Relaxed crystal structures

CsCu2ICl2 (P21/m), relaxed in r2SCAN+rVV10:
{"group": "P2_1/m", "cell": {"a": 7.483, "b": 5.536, "c": 8.49, "beta": 110.21}, "sites": [["Cs", "2e", 0.1656, 0.25, 0.3586], ["Cu", "4f", 0.3879, 0.5086, 0.8501], ["I", "2e", 0.7015, 0.25, 0.9153], ["Cl", "2e", 0.1226, 0.25, 0.7494], ["Cl", "2e", 0.6394, 0.25, 0.3838]]}

KCu2TaS4 (P2), relaxed in r2SCAN+rVV10:
{"group": "P2", "cell": {"a": 5.487, "b": 5.487, "c": 7.155, "beta": 114.71}, "sites": [["Ta", "1a", 0, 0, 0], ["Cu", "1a", 0, 0.501, 0], ["Cu", "1c", 0.5, 0.0004, 0], ["K", "1b", 0, 0.2699, 0.5], ["S", "2e", 0.3509, 0.2463, 0.1995], ["S", "2e", 0.8633, 0.7588, 0.1995]]}

KCu2NbS4 (P2), relaxed in r2SCAN+rVV10:
{"group": "P2", "cell": {"a": 5.484, "b": 5.484, "c": 7.146, "beta": 114.65}, "sites": [["Nb", "1a", 0, 0, 0], ["Cu", "1a", 0, 0.5009, 0], ["Cu", "1c", 0.5, 0.0003, 0], ["K", "1b", 0, 0.2689, 0.5], ["S", "2e", 0.3519, 0.2479, 0.1989], ["S", "2e", 0.8612, 0.7573, 0.1988]]}

NaCu2NbS4 (P-42m), relaxed in r2SCAN+rVV10:
{"group": "P-42m", "cell": {"a": 5.544, "c": 6.171}, "sites": [["Nb", "1a", 0, 0, 0], ["Cu", "2e", 0.5, 0, 0], ["Na", "1b", 0.5, 0.5, 0.5], ["S", "4n", 0.2429, 0.2429, 0.206]]}

NaCu2TaSe4 (P-42m), relaxed in r2SCAN+rVV10:
{"group": "P-42m", "cell": {"a": 5.691, "c": 6.616}, "sites": [["Ta", "1a", 0, 0, 0], ["Cu", "2e", 0.5, 0, 0], ["Na", "1b", 0.5, 0.5, 0.5], ["Se", "4n", 0.2438, 0.2438, 0.2104]]}

NaCu2TaSe4 (P-42m), relaxed in r2SCAN+rVV10:
{"group": "P-42m", "cell": {"a": 5.631, "c": 7.002}, "sites": [["Ta", "1a", 0, 0, 0], ["Cu", "2e", 0.5, 0, 0], ["Na", "1c", 0, 0, 0.5], ["Se", "4n", 0.2507, 0.2507, 0.1989]]}

NaCu2NbS4 (P-42m), relaxed in r2SCAN+rVV10:
{"group": "P-42m", "cell": {"a": 5.474, "c": 6.76}, "sites": [["Nb", "1a", 0, 0, 0], ["Cu", "2e", 0.5, 0, 0], ["Na", "1c", 0, 0, 0.5], ["S", "4n", 0.2467, 0.2467, 0.1913]]}

NaCu2TaS4 (P-42m), relaxed in r2SCAN+rVV10:
{"group": "P-42m", "cell": {"a": 5.55, "c": 6.137}, "sites": [["Ta", "1a", 0, 0, 0], ["Cu", "2e", 0.5, 0, 0], ["Na", "1b", 0.5, 0.5, 0.5], ["S", "4n", 0.2412, 0.2412, 0.208]]}

CuAuI2 (Cccm), relaxed in r2SCAN+rVV10:
{"group": "Cccm", "cell": {"a": 16.102, "b": 6.572, "c": 5.106}, "sites": [["Cu", "4a", 0, 0, 0.25], ["Au", "4e", 0.25, 0.25, 0], ["I", "8l", 0.0911, 0.269, 0]]}

LiCu2NbS4 (P-42m), relaxed in r2SCAN+rVV10:
{"group": "P-42m", "cell": {"a": 5.528, "c": 5.292}, "sites": [["Nb", "1a", 0, 0, 0], ["Cu", "2e", 0.5, 0, 0], ["Li", "1b", 0.5, 0.5, 0.5], ["S", "4n", 0.2442, 0.2442, 0.2398]]}
